Relaxed structures from a DFT study of Ru substituting for Ni at the Σ3 (112)[1-10] symmetric tilt grain boundary in CsCl-type NiAl

They can include metastable forms and reference structures, such as a clean host or a free molecule. Learned potentials proposed many of the starting structures, and made any amorphous part.

A bicrystal and its third vector (Al88Ni87Ru), relaxed in r2SCAN:
176
Lattice="8.0999 4.9602 0 -8.0999 4.9602 0 0 0.0001 25.993" pbc="T T T"
Al -1.013 0.854 -0.001
Ni -5.062 3.339 -0.001
Ni -1.013 3.339 -0.001
Ni 3.037 3.339 -0.001
Al -5.063 5.813 0
Al -1.013 5.813 -0.001
Al 3.037 5.814 -0.001
Ni -1.013 8.299 -0.001
Al -3.038 2.497 1.304
Al 1.012 2.497 1.305
Ni -7.089 4.944 1.262
Ni -3.038 4.944 1.262
Ni 1.013 4.944 1.262
Ni 5.062 4.944 1.261
Al -3.038 7.458 1.306
Al 1.012 7.458 1.305
Ni -1.013 1.663 2.354
Al -5.064 4.153 2.383
Al -1.012 4.153 2.383
Al 3.038 4.153 2.386
Ni -5.064 6.622 2.355
Ni -1.012 6.622 2.355
Ni 3.037 6.623 2.354
Al -1.014 9.114 2.386
Al 1.011 0.843 3.563
Ni -3.038 3.342 3.576
Ni 1.012 3.341 3.582
Ni 5.062 3.342 3.584
Al -3.038 5.805 3.561
Al 1.013 5.803 3.563
Al 5.062 5.803 3.562
Ni 1.012 8.301 3.582
Al -1.014 2.5 4.727
Al 3.036 2.499 4.728
Ni -5.062 4.986 4.733
Ni -1.013 4.986 4.733
Ni 3.038 4.984 4.741
Ni 7.086 4.984 4.741
Al -1.012 7.46 4.728
Al 3.038 7.46 4.727
Ni 1.01 1.681 5.885
Al -3.038 4.15 5.91
Al 1.011 4.151 5.914
Al 5.062 4.153 5.919
Ni -3.038 6.642 5.885
Ni 1.014 6.641 5.885
Ni 5.062 6.642 5.879
Al 1.013 9.111 5.914
Al -1.017 0.821 7.072
Ni -5.06 3.294 7.099
Ni -1.016 3.294 7.099
Ni 3.036 3.293 7.098
Al -5.064 5.781 7.065
Al -1.012 5.781 7.065
Al 3.041 5.781 7.072
Ni -1.012 8.254 7.098
Ni -3.038 4.941 8.244
Ni -7.09 4.95 8.246
Ni 1.014 4.95 8.246
Al -3.038 2.463 8.251
Al 1.008 2.477 8.257
Ni 5.062 4.931 8.267
Al -3.038 7.428 8.254
Al 1.016 7.437 8.257
Ni -1.012 1.629 9.405
Al -5.065 4.127 9.42
Al -1.011 4.127 9.42
Al 3.03 4.127 9.427
Ni -5.068 6.593 9.388
Ni -1.008 6.593 9.388
Ni 3.036 6.589 9.404
Al -1.005 9.087 9.427
Al 1.016 0.825 10.6
Ni -3.038 3.288 10.615
Ni 1.006 3.318 10.648
Ni 5.062 3.321 10.617
Al -3.038 5.767 10.58
Al 1.008 5.785 10.6
Al 5.062 5.776 10.603
Ni 1.018 8.278 10.648
Al -1.016 2.472 11.685
Al 3.028 2.472 11.686
Ni -5.072 4.964 11.725
Ni -1.004 4.964 11.725
Ni 3.03 4.999 11.727
Ni 7.093 4.999 11.727
Al -1.004 7.432 11.686
Al 3.041 7.432 11.685
Ni 0.991 1.627 12.996
Al -3.038 4.081 12.996
Al 1.014 4.119 12.996
Al 5.062 4.136 12.996
Ru -3.038 6.583 12.996
Ni 1.033 6.587 12.996
Ni 5.062 6.581 12.996
Al 1.01 9.079 12.996
Al -1.016 2.472 14.307
Al 3.028 2.472 14.306
Ni -5.072 4.964 14.267
Ni -1.004 4.964 14.267
Ni 3.03 4.999 14.264
Ni 7.094 4.999 14.264
Al -1.004 7.432 14.306
Al 3.041 7.432 14.307
Ni 1.006 3.318 15.345
Ni 1.018 8.278 15.345
Al 1.016 0.825 15.392
Ni -3.038 3.288 15.377
Ni 5.062 3.321 15.375
Al -3.038 5.767 15.412
Al 1.008 5.785 15.392
Al 5.062 5.776 15.389
Ni -1.012 1.629 16.587
Al -5.065 4.127 16.572
Al -1.011 4.127 16.572
Al 3.029 4.127 16.565
Ni -5.068 6.593 16.604
Ni -1.008 6.593 16.604
Ni 3.036 6.59 16.587
Al -1.005 9.087 16.565
Al -3.038 2.463 17.741
Al 1.008 2.477 17.735
Ni -3.038 4.941 17.747
Ni 5.062 4.931 17.725
Ni -7.09 4.95 17.745
Ni 1.014 4.95 17.745
Al -3.038 7.428 17.738
Al 1.016 7.437 17.735
Al -1.017 0.821 18.919
Ni -5.06 3.294 18.893
Ni -1.016 3.294 18.893
Ni 3.036 3.294 18.894
Al -5.064 5.781 18.927
Al -1.012 5.781 18.927
Al 3.041 5.782 18.919
Ni -1.012 8.254 18.894
Ni 1.01 1.681 20.107
Al -3.038 4.151 20.082
Al 1.011 4.151 20.078
Al 5.062 4.153 20.073
Ni -3.038 6.642 20.107
Ni 1.014 6.641 20.107
Ni 5.062 6.643 20.113
Al 1.013 9.111 20.078
Al -1.014 2.5 21.265
Al 3.036 2.5 21.264
Ni -5.062 4.986 21.259
Ni -1.013 4.986 21.259
Ni 3.038 4.984 21.251
Ni 7.086 4.984 21.251
Al -1.012 7.46 21.264
Al 3.038 7.46 21.265
Al 1.011 0.843 22.429
Ni -3.038 3.343 22.416
Ni 1.012 3.341 22.41
Ni 5.062 3.342 22.408
Al -3.038 5.805 22.431
Al 1.013 5.803 22.429
Al 5.062 5.803 22.43
Ni 1.012 8.301 22.41
Ni -1.013 1.663 23.638
Al -5.064 4.153 23.609
Al -1.012 4.153 23.609
Al 3.038 4.154 23.606
Ni -5.064 6.622 23.637
Ni -1.012 6.622 23.637
Ni 3.037 6.623 23.638
Al -1.014 9.114 23.606
Al -3.038 2.497 24.688
Al 1.012 2.497 24.687
Ni -7.089 4.944 24.73
Ni -3.038 4.944 24.73
Ni 1.013 4.944 24.73
Ni 5.062 4.944 24.731
Al -3.038 7.458 24.686
Al 1.012 7.458 24.687

A bicrystal and its third vector (Al44Ni43Ru), relaxed in r2SCAN:
88
Lattice="4.05 4.9602 -0.0001 -4.05 4.9602 -0.0001 0 -0.0007 26.0042" pbc="T T T"
Ni -1.013 3.327 0.001
Al -1.012 5.802 0.001
Al 3.038 5.802 0.001
Ni -1.012 8.287 0
Al 1.012 2.487 1.307
Ni -3.037 4.932 1.263
Ni 1.013 4.933 1.262
Al 1.012 7.446 1.307
Ni -1.012 1.652 2.357
Al -1.012 4.143 2.386
Al 3.037 4.143 2.386
Ni -1.013 6.612 2.357
Ni 1.013 3.333 3.581
Al -3.038 5.796 3.565
Al 1.012 5.795 3.564
Ni 1.012 8.294 3.579
Al -1.012 2.493 4.728
Ni -1.012 4.979 4.737
Ni 3.036 4.979 4.737
Al -1.013 7.453 4.728
Ni 1.012 1.674 5.888
Al -3.038 4.148 5.914
Al 1.012 4.147 5.915
Ni 1.012 6.639 5.883
Ni -1.013 3.292 7.095
Al -1.011 5.779 7.068
Al 3.035 5.778 7.069
Ni -1.012 8.252 7.095
Al 1.012 7.432 8.249
Al 1.012 2.472 8.258
Ni 1.012 4.933 8.255
Ni -3.037 4.95 8.252
Ni -1.023 1.633 9.392
Al -1.016 4.127 9.421
Al 3.041 4.127 9.421
Ni -1.003 6.593 9.392
Ni 1.012 3.345 10.63
Al -3.038 5.782 10.578
Al 1.012 5.785 10.602
Ni 1.012 8.251 10.629
Al -1.015 2.477 11.689
Ni -1.014 4.981 11.725
Ni 3.039 4.981 11.726
Al -1.01 7.437 11.688
Ru 1.012 1.628 13.003
Al -3.038 4.086 13.004
Al 1.012 4.141 13.004
Ni 1.013 6.579 13.003
Al -1.016 2.477 14.32
Ni -1.014 4.98 14.281
Ni 3.039 4.981 14.282
Al -1.01 7.437 14.319
Ni 1.012 3.345 15.378
Al -3.038 5.782 15.428
Al 1.012 5.785 15.404
Ni 1.012 8.252 15.379
Ni -1.022 1.632 16.616
Al -1.016 4.126 16.586
Al 3.041 4.126 16.585
Ni -1.003 6.592 16.615
Al 1.013 2.469 17.749
Ni -3.037 4.947 17.754
Ni 1.013 4.929 17.751
Al 1.012 7.429 17.758
Ni -1.013 3.289 18.911
Al -1.011 5.776 18.938
Al 3.036 5.776 18.938
Ni -1.012 8.25 18.911
Ni 1.013 1.672 20.118
Al -3.037 4.145 20.093
Al 1.012 4.144 20.092
Ni 1.012 6.636 20.123
Al -1.012 2.49 21.279
Ni -1.011 4.976 21.269
Ni 3.036 4.975 21.269
Al -1.013 7.45 21.278
Ni 1.013 3.332 22.426
Al -3.038 5.794 22.441
Al 1.013 5.794 22.443
Ni 1.013 8.293 22.429
Al -1.011 4.141 23.621
Al 3.037 4.141 23.62
Ni -1.013 1.651 23.651
Ni -1.013 6.61 23.65
Al 1.012 2.485 24.7
Ni -3.037 4.93 24.743
Ni 1.013 4.931 24.744
Al 1.012 7.444 24.7

A bicrystal and its third vector (Al22Ni21Ru), relaxed in r2SCAN:
44
Lattice="4.05 0 0 0 4.9602 -0.0008 0.0001 -0.0042 26.0458" pbc="T T T"
Al 3.038 0.85 0.001
Ni 3.038 3.335 0
Al 1.013 2.488 1.306
Ni 1.013 4.934 1.26
Ni 3.038 1.655 2.358
Al 3.038 4.147 2.383
Al 1.013 0.838 3.562
Ni 1.014 3.337 3.576
Ni 3.038 0.02 4.736
Al 3.038 2.495 4.726
Ni 1.013 1.68 5.882
Al 1.013 4.149 5.914
Al 3.038 0.816 7.066
Ni 3.039 3.292 7.09
Al 1.013 2.465 8.248
Ni 1.013 4.93 8.262
Ni 3.038 1.63 9.382
Al 3.038 4.119 9.421
Al 1.013 0.814 10.584
Ni 1.013 3.311 10.624
Ni 3.037 0.003 11.731
Al 3.038 2.468 11.703
Ru 1.013 1.597 13.023
Al 1.012 4.087 13.022
Ni 3.036 0.002 14.315
Al 3.037 2.466 14.343
Ni 1.011 3.311 15.421
Al 1.011 0.813 15.461
Al 3.037 4.118 16.624
Ni 3.037 1.628 16.663
Al 1.012 2.464 17.797
Ni 1.013 4.929 17.783
Al 3.037 0.815 18.98
Ni 3.036 3.291 18.955
Al 1.012 4.149 20.132
Ni 1.012 1.68 20.163
Ni 3.037 0.02 21.309
Al 3.037 2.495 21.321
Al 1.012 0.841 22.482
Ni 1.013 3.339 22.469
Ni 3.037 1.655 23.691
Al 3.038 4.147 23.662
Al 1.012 2.492 24.741
Ni 1.013 4.938 24.782
